Relaxed structures from a DFT study of an adlayer of C6H6 on Si-terminated tetragonal MoSi2(112)

They can include metastable forms and reference structures, such as a clean host or a free molecule. Learned potentials proposed many of the starting structures, and made any amorphous part.

A slab (C24H24Mo32Si80), relaxed in rev-vdW-DF2 with the first 64 atoms held:
160
Lattice="12.8556 0 0 -0.0108 12.8556 0 0 0 25" pbc="T T F"
Si 0.033 0.033 6
Si 6.461 0.033 6
Si 3.244 3.247 6
Si 9.672 3.247 6
Si 0.028 6.461 6
Si 6.456 6.461 6
Si 3.239 9.675 6
Si 9.667 9.675 6
Si 4.03 0.817 6.673
Si 10.458 0.817 6.673
Si 0.814 4.031 6.673
Si 7.242 4.031 6.673
Si 4.025 7.245 6.673
Si 10.453 7.245 6.673
Si 0.808 10.459 6.673
Si 7.236 10.459 6.673
Mo 1.63 1.631 7.321
Mo 8.058 1.631 7.321
Mo 4.841 4.845 7.321
Mo 11.269 4.845 7.321
Mo 1.624 8.059 7.321
Mo 8.052 8.059 7.321
Mo 4.836 11.273 7.321
Mo 11.263 11.273 7.321
Si 5.657 2.445 7.968
Si 12.085 2.445 7.968
Si 2.44 5.659 7.968
Si 8.868 5.659 7.968
Si 5.652 8.873 7.968
Si 12.079 8.873 7.968
Si 2.435 12.087 7.968
Si 8.863 12.087 7.968
Si 0.015 0.015 8.641
Si 6.443 0.015 8.641
Si 3.226 3.229 8.641
Si 9.654 3.229 8.641
Si 0.01 6.443 8.641
Si 6.438 6.443 8.641
Si 3.221 9.657 8.641
Si 9.649 9.657 8.641
Mo 4.042 0.829 9.289
Mo 10.47 0.829 9.289
Mo 0.826 4.043 9.289
Mo 7.253 4.043 9.289
Mo 4.037 7.257 9.289
Mo 10.465 7.257 9.289
Mo 0.82 10.471 9.289
Mo 7.248 10.471 9.289
Si 1.642 1.643 9.937
Si 8.069 1.643 9.937
Si 4.853 4.857 9.937
Si 11.281 4.857 9.937
Si 1.636 8.071 9.937
Si 8.064 8.071 9.937
Si 4.847 11.285 9.937
Si 11.275 11.285 9.937
Si 5.639 2.427 10.609
Si 12.066 2.427 10.609
Si 2.422 5.641 10.609
Si 8.85 5.641 10.609
Si 5.633 8.855 10.609
Si 12.061 8.855 10.609
Si 2.417 12.069 10.609
Si 8.845 12.069 10.609
Mo 0.016 0.018 11.23
Mo 6.444 0.018 11.23
Mo 0.011 6.446 11.23
Mo 6.438 6.446 11.23
Mo 3.221 3.226 11.262
Mo 9.649 3.226 11.262
Mo 3.216 9.653 11.262
Mo 9.644 9.653 11.262
Si 4.017 0.823 11.878
Si 10.445 0.823 11.878
Si 0.819 4.02 11.879
Si 7.247 4.02 11.879
Si 4.012 7.251 11.878
Si 10.44 7.251 11.878
Si 0.813 10.448 11.879
Si 7.241 10.448 11.879
Si 1.64 1.645 12.741
Si 8.068 1.645 12.741
Si 1.635 8.072 12.741
Si 8.063 8.072 12.741
Si 4.854 4.862 12.758
Si 11.281 4.862 12.757
Si 4.848 11.29 12.758
Si 11.276 11.29 12.757
Mo 5.627 2.415 13.135
Mo 12.055 2.415 13.135
Mo 2.406 5.632 13.136
Mo 8.834 5.633 13.136
Mo 5.622 8.843 13.135
Mo 12.049 8.843 13.135
Mo 2.401 12.06 13.136
Mo 8.828 12.06 13.136
Si 0.085 0.095 13.811
Si 6.513 0.095 13.811
Si 0.08 6.523 13.811
Si 6.508 6.523 13.811
Si 3.257 3.266 13.874
Si 9.684 3.266 13.874
Si 3.252 9.693 13.874
Si 9.679 9.693 13.874
Si 4.105 0.631 14.478
Si 10.533 0.632 14.478
Si 0.596 4.13 14.482
Si 7.025 4.128 14.482
Si 4.099 7.06 14.478
Si 10.527 7.06 14.478
Si 0.591 10.557 14.482
Si 7.02 10.556 14.482
C 4.554 0.251 16.429
C 10.982 0.253 16.429
C 0.21 4.586 16.432
C 6.639 4.585 16.432
C 4.548 6.68 16.429
C 10.976 6.681 16.429
C 0.206 11.013 16.432
C 6.634 11.012 16.432
C 5.988 0.553 16.634
C 12.416 0.554 16.634
C 0.514 6.021 16.634
C 6.942 6.02 16.633
C 5.983 6.982 16.633
C 12.411 6.983 16.633
C 0.509 12.448 16.634
C 6.938 12.448 16.634
C 5.2 4.288 16.667
C 11.628 4.289 16.668
C 4.248 5.242 16.666
C 10.675 5.244 16.667
C 5.196 10.715 16.667
C 11.623 10.716 16.667
C 4.243 11.669 16.666
C 10.67 11.671 16.666
H 6.289 1.597 16.753
H 12.717 1.598 16.753
H 4.909 3.248 16.832
H 11.336 3.25 16.833
H 3.208 4.954 16.829
H 9.635 4.955 16.83
H 1.558 6.32 16.755
H 7.986 6.319 16.754
H 6.284 8.025 16.752
H 12.711 8.026 16.752
H 4.905 9.676 16.832
H 11.331 9.677 16.832
H 3.203 11.381 16.829
H 9.63 11.382 16.829
H 1.553 12.747 16.755
H 7.981 12.747 16.755
H 3.89 0.926 16.998
H 10.318 0.928 16.998
H 0.882 3.923 17.006
H 7.31 3.922 17.006
H 3.884 7.355 16.998
H 10.312 7.356 16.997
H 7.306 10.35 17.005
H 0.877 10.35 17.006

A slab (C24H24Mo32Si80), relaxed in rev-vdW-DF2 with the first 64 atoms held:
160
Lattice="12.8556 0 0 -0.0108 12.8556 0 0 0 25" pbc="T T F"
Si 0.033 0.033 6
Si 6.461 0.033 6
Si 3.244 3.247 6
Si 9.672 3.247 6
Si 0.028 6.461 6
Si 6.456 6.461 6
Si 3.239 9.675 6
Si 9.667 9.675 6
Si 4.03 0.817 6.673
Si 10.458 0.817 6.673
Si 0.814 4.031 6.673
Si 7.242 4.031 6.673
Si 4.025 7.245 6.673
Si 10.453 7.245 6.673
Si 0.808 10.459 6.673
Si 7.236 10.459 6.673
Mo 1.63 1.631 7.321
Mo 8.058 1.631 7.321
Mo 4.841 4.845 7.321
Mo 11.269 4.845 7.321
Mo 1.624 8.059 7.321
Mo 8.052 8.059 7.321
Mo 4.836 11.273 7.321
Mo 11.263 11.273 7.321
Si 5.657 2.445 7.968
Si 12.085 2.445 7.968
Si 2.44 5.659 7.968
Si 8.868 5.659 7.968
Si 5.652 8.873 7.968
Si 12.079 8.873 7.968
Si 2.435 12.087 7.968
Si 8.863 12.087 7.968
Si 0.015 0.015 8.641
Si 6.443 0.015 8.641
Si 3.226 3.229 8.641
Si 9.654 3.229 8.641
Si 0.01 6.443 8.641
Si 6.438 6.443 8.641
Si 3.221 9.657 8.641
Si 9.649 9.657 8.641
Mo 4.042 0.829 9.289
Mo 10.47 0.829 9.289
Mo 0.826 4.043 9.289
Mo 7.253 4.043 9.289
Mo 4.037 7.257 9.289
Mo 10.465 7.257 9.289
Mo 0.82 10.471 9.289
Mo 7.248 10.471 9.289
Si 1.642 1.643 9.937
Si 8.069 1.643 9.937
Si 4.853 4.857 9.937
Si 11.281 4.857 9.937
Si 1.636 8.071 9.937
Si 8.064 8.071 9.937
Si 4.847 11.285 9.937
Si 11.275 11.285 9.937
Si 5.639 2.427 10.609
Si 12.066 2.427 10.609
Si 2.422 5.641 10.609
Si 8.85 5.641 10.609
Si 5.633 8.855 10.609
Si 12.061 8.855 10.609
Si 2.417 12.069 10.609
Si 8.845 12.069 10.609
Mo 3.23 3.238 11.246
Mo 9.665 3.234 11.235
Mo 3.225 9.665 11.246
Mo 9.66 9.662 11.235
Mo 0.021 0.021 11.271
Mo 6.439 0.013 11.259
Mo 0.016 6.449 11.271
Mo 6.433 6.441 11.259
Si 4.013 0.822 11.84
Si 0.824 4.005 11.839
Si 4.008 7.25 11.84
Si 0.819 10.432 11.838
Si 10.456 0.817 11.868
Si 7.235 4.034 11.866
Si 10.451 7.244 11.868
Si 7.229 10.462 11.866
Si 8.062 1.649 12.739
Si 11.262 4.875 12.695
Si 8.057 8.076 12.739
Si 11.256 11.303 12.694
Si 1.637 1.635 12.779
Si 4.85 4.829 12.752
Si 1.631 8.063 12.78
Si 4.845 11.256 12.752
Mo 8.839 5.628 13.132
Mo 8.833 12.056 13.133
Mo 5.633 2.405 13.159
Mo 12.033 2.415 13.169
Mo 2.404 5.615 13.169
Mo 5.628 8.833 13.158
Mo 12.027 8.843 13.168
Mo 2.399 12.043 13.169
Si 3.235 3.24 13.848
Si 9.712 3.316 13.815
Si 3.229 9.668 13.849
Si 9.706 9.744 13.815
Si 12.835 0.087 13.884
Si 6.509 6.421 13.875
Si 12.829 6.514 13.884
Si 6.504 12.849 13.875
Si 4.097 0.683 14.28
Si 0.594 4.138 14.288
Si 4.091 7.111 14.28
Si 0.586 10.567 14.287
Si 10.142 0.94 14.493
Si 7.329 3.838 14.475
Si 10.136 7.368 14.492
Si 7.323 10.266 14.475
C 9.786 1.359 16.445
C 7.75 3.491 16.431
C 9.778 7.785 16.445
C 7.744 9.919 16.431
C 8.341 1.088 16.687
C 7.41 2.064 16.684
C 10.127 2.783 16.666
C 9.191 3.765 16.651
C 8.333 7.515 16.685
C 7.403 8.492 16.683
C 10.121 9.208 16.666
C 9.185 10.192 16.652
H 6.358 1.811 16.843
H 11.181 3.045 16.79
H 9.508 4.804 16.771
H 6.35 8.24 16.841
H 11.174 9.469 16.791
H 9.503 11.23 16.772
H 8.033 0.054 16.857
H 3.108 2.097 16.939
H 8.023 6.482 16.855
H 10.448 0.673 17.002
H 7.098 4.188 16.986
H 10.439 7.098 17.002
H 3.135 8.533 16.952
H 7.093 10.616 16.986
H 0.68 2.589 17.15
H 0.695 8.983 17.128
C 2.776 3.114 17.162
H 4.777 3.923 17.211
C 2.782 9.544 17.169
H 4.767 10.389 17.244
C 1.41 3.391 17.275
C 3.711 4.138 17.318
C 1.41 9.798 17.265
C 3.697 10.585 17.336
C 0.956 11.094 17.539
C 0.983 4.695 17.557
C 3.284 5.438 17.597
H 12.74 11.291 17.622
C 3.243 11.877 17.608
H 12.772 4.911 17.654
C 1.921 5.716 17.72
H 4.019 6.235 17.728
C 1.873 12.132 17.713
H 3.962 12.688 17.748
H 1.53 0.285 17.933
H 1.587 6.731 17.947

A slab (C24H24Mo32Si80), relaxed in rev-vdW-DF2 with the first 64 atoms held:
160
Lattice="12.8556 0 0 -0.0108 12.8556 0 0 0 25" pbc="T T F"
Si 0.033 0.033 6
Si 6.461 0.033 6
Si 3.244 3.247 6
Si 9.672 3.247 6
Si 0.028 6.461 6
Si 6.456 6.461 6
Si 3.239 9.675 6
Si 9.667 9.675 6
Si 4.03 0.817 6.673
Si 10.458 0.817 6.673
Si 0.814 4.031 6.673
Si 7.242 4.031 6.673
Si 4.025 7.245 6.673
Si 10.453 7.245 6.673
Si 0.808 10.459 6.673
Si 7.236 10.459 6.673
Mo 1.63 1.631 7.321
Mo 8.058 1.631 7.321
Mo 4.841 4.845 7.321
Mo 11.269 4.845 7.321
Mo 1.624 8.059 7.321
Mo 8.052 8.059 7.321
Mo 4.836 11.273 7.321
Mo 11.263 11.273 7.321
Si 5.657 2.445 7.968
Si 12.085 2.445 7.968
Si 2.44 5.659 7.968
Si 8.868 5.659 7.968
Si 5.652 8.873 7.968
Si 12.079 8.873 7.968
Si 2.435 12.087 7.968
Si 8.863 12.087 7.968
Si 0.015 0.015 8.641
Si 6.443 0.015 8.641
Si 3.226 3.229 8.641
Si 9.654 3.229 8.641
Si 0.01 6.443 8.641
Si 6.438 6.443 8.641
Si 3.221 9.657 8.641
Si 9.649 9.657 8.641
Mo 4.042 0.829 9.289
Mo 10.47 0.829 9.289
Mo 0.826 4.043 9.289
Mo 7.253 4.043 9.289
Mo 4.037 7.257 9.289
Mo 10.465 7.257 9.289
Mo 0.82 10.471 9.289
Mo 7.248 10.471 9.289
Si 1.642 1.643 9.937
Si 8.069 1.643 9.937
Si 4.853 4.857 9.937
Si 11.281 4.857 9.937
Si 1.636 8.071 9.937
Si 8.064 8.071 9.937
Si 4.847 11.285 9.937
Si 11.275 11.285 9.937
Si 5.639 2.427 10.609
Si 12.066 2.427 10.609
Si 2.422 5.641 10.609
Si 8.85 5.641 10.609
Si 5.633 8.855 10.609
Si 12.061 8.855 10.609
Si 2.417 12.069 10.609
Si 8.845 12.069 10.609
Mo 0.004 0.019 11.248
Mo 6.432 0.019 11.248
Mo 0.013 6.448 11.233
Mo 6.441 6.448 11.234
Mo 3.221 3.228 11.261
Mo 9.649 3.229 11.261
Mo 3.228 9.644 11.252
Mo 9.656 9.644 11.252
Si 4.028 0.822 11.861
Si 10.457 0.821 11.861
Si 0.815 4.016 11.883
Si 7.243 4.016 11.883
Si 4.023 7.255 11.886
Si 10.451 7.255 11.886
Si 0.796 10.447 11.894
Si 7.224 10.447 11.894
Si 1.641 8.069 12.716
Si 8.069 8.069 12.715
Si 1.633 1.635 12.781
Si 8.06 1.636 12.779
Si 4.859 4.855 12.757
Si 11.287 4.855 12.756
Si 4.832 11.281 12.754
Si 11.259 11.282 12.754
Mo 2.409 5.628 13.138
Mo 8.837 5.628 13.139
Mo 2.403 12.062 13.065
Mo 8.83 12.063 13.065
Mo 5.618 2.415 13.157
Mo 12.046 2.416 13.156
Mo 5.636 8.845 13.168
Mo 12.064 8.845 13.168
Si 0.054 0.044 13.846
Si 6.483 0.042 13.847
Si 0.099 6.519 13.817
Si 6.526 6.52 13.818
Si 3.232 3.262 13.873
Si 9.659 3.264 13.873
Si 3.272 9.702 13.857
Si 9.701 9.702 13.857
Si 3.924 0.737 14.436
Si 10.331 0.757 14.436
Si 0.6 4.123 14.493
Si 7.024 4.125 14.494
Si 4.136 6.991 14.489
Si 10.565 6.988 14.489
Si 0.885 10.491 14.534
Si 7.318 10.484 14.534
C 3.53 0.259 16.381
C 9.941 0.277 16.381
C 0.257 4.577 16.446
C 6.682 4.579 16.447
C 4.552 6.617 16.445
C 10.981 6.614 16.445
C 1.383 11.047 16.469
C 7.813 11.046 16.468
C 2.102 0.587 16.63
C 8.511 0.593 16.63
C 0.532 6.02 16.65
C 3.799 11.672 16.608
C 10.224 11.693 16.609
C 5.256 4.242 16.694
C 11.686 4.24 16.693
C 4.279 5.173 16.686
C 10.709 5.17 16.686
C 6.958 6.022 16.65
C 5.975 6.96 16.659
C 12.405 6.957 16.659
C 2.825 10.734 16.661
C 9.257 10.746 16.661
H 4.839 11.363 16.738
H 11.266 11.393 16.738
C 1.119 12.501 16.662
C 7.537 12.497 16.662
H 1.838 1.638 16.78
H 8.237 1.641 16.78
H 1.57 6.338 16.77
H 7.997 6.339 16.77
H 6.237 8.015 16.779
H 12.666 8.013 16.779
H 5.003 3.191 16.861
H 11.434 3.189 16.86
H 3.244 4.867 16.852
H 9.674 4.863 16.852
H 3.097 9.695 16.874
H 9.539 9.71 16.874
H 0.095 12.812 16.884
H 6.51 12.799 16.885
H 4.214 0.912 16.953
H 10.619 0.936 16.953
H 0.949 3.928 17.009
H 7.375 3.93 17.01
H 3.868 7.279 17.003
H 10.297 7.276 17.003
H 0.737 10.423 17.109
H 7.173 10.417 17.11

A slab (Mo32Si80), relaxed in rev-vdW-DF2 with the first 64 atoms held:
112
Lattice="12.8556 0 0 -0.0108 12.8556 0 0 0 25" pbc="T T F"
Si 0.033 0.033 6
Si 6.461 0.033 6
Si 3.244 3.247 6
Si 9.672 3.247 6
Si 0.028 6.461 6
Si 6.456 6.461 6
Si 3.239 9.675 6
Si 9.667 9.675 6
Si 4.03 0.817 6.673
Si 10.458 0.817 6.673
Si 0.814 4.031 6.673
Si 7.242 4.031 6.673
Si 4.025 7.245 6.673
Si 10.453 7.245 6.673
Si 0.808 10.459 6.673
Si 7.236 10.459 6.673
Mo 1.63 1.631 7.321
Mo 8.058 1.631 7.321
Mo 4.841 4.845 7.321
Mo 11.269 4.845 7.321
Mo 1.624 8.059 7.321
Mo 8.052 8.059 7.321
Mo 4.836 11.273 7.321
Mo 11.263 11.273 7.321
Si 5.657 2.445 7.968
Si 12.085 2.445 7.968
Si 2.44 5.659 7.968
Si 8.868 5.659 7.968
Si 5.652 8.873 7.968
Si 12.079 8.873 7.968
Si 2.435 12.087 7.968
Si 8.863 12.087 7.968
Si 0.015 0.015 8.641
Si 6.443 0.015 8.641
Si 3.226 3.229 8.641
Si 9.654 3.229 8.641
Si 0.01 6.443 8.641
Si 6.438 6.443 8.641
Si 3.221 9.657 8.641
Si 9.649 9.657 8.641
Mo 4.042 0.829 9.289
Mo 10.47 0.829 9.289
Mo 0.826 4.043 9.289
Mo 7.253 4.043 9.289
Mo 4.037 7.257 9.289
Mo 10.465 7.257 9.289
Mo 0.82 10.471 9.289
Mo 7.248 10.471 9.289
Si 1.642 1.643 9.937
Si 8.069 1.643 9.937
Si 4.853 4.857 9.937
Si 11.281 4.857 9.937
Si 1.636 8.071 9.937
Si 8.064 8.071 9.937
Si 4.847 11.285 9.937
Si 11.275 11.285 9.937
Si 5.639 2.427 10.609
Si 12.066 2.427 10.609
Si 2.422 5.641 10.609
Si 8.85 5.641 10.609
Si 5.633 8.855 10.609
Si 12.061 8.855 10.609
Si 2.417 12.069 10.609
Si 8.845 12.069 10.609
Mo 0.025 0.022 11.257
Mo 6.452 0.023 11.257
Mo 3.235 3.237 11.257
Mo 9.664 3.236 11.258
Mo 0.018 6.451 11.257
Mo 6.447 6.45 11.258
Mo 3.23 9.664 11.257
Mo 9.657 9.665 11.257
Si 4.022 0.817 11.849
Si 10.451 0.817 11.849
Si 0.806 4.031 11.849
Si 7.235 4.031 11.848
Si 4.018 7.245 11.848
Si 10.445 7.245 11.849
Si 0.802 10.458 11.848
Si 7.228 10.459 11.849
Si 1.642 1.623 12.732
Si 8.069 1.624 12.733
Si 4.852 4.838 12.733
Si 11.281 4.837 12.733
Si 1.635 8.052 12.733
Si 8.065 8.051 12.733
Si 4.848 11.264 12.733
Si 11.274 11.266 12.733
Mo 5.614 2.403 13.171
Mo 12.044 2.402 13.171
Mo 2.397 5.617 13.171
Mo 8.827 5.616 13.171
Mo 5.61 8.829 13.171
Mo 12.037 8.831 13.171
Mo 2.394 12.043 13.171
Mo 8.82 12.045 13.171
Si 3.266 3.204 13.854
Si 9.693 3.204 13.855
Si 0.049 6.418 13.855
Si 6.476 6.418 13.855
Si 3.259 9.631 13.855
Si 9.688 9.632 13.855
Si 0.043 12.846 13.855
Si 6.471 12.846 13.854
Si 4.112 0.616 14.326
Si 10.534 0.621 14.326
Si 0.895 3.828 14.327
Si 7.317 3.835 14.326
Si 4.1 7.049 14.326
Si 10.534 7.043 14.327
Si 0.883 10.264 14.326
Si 7.317 10.258 14.326
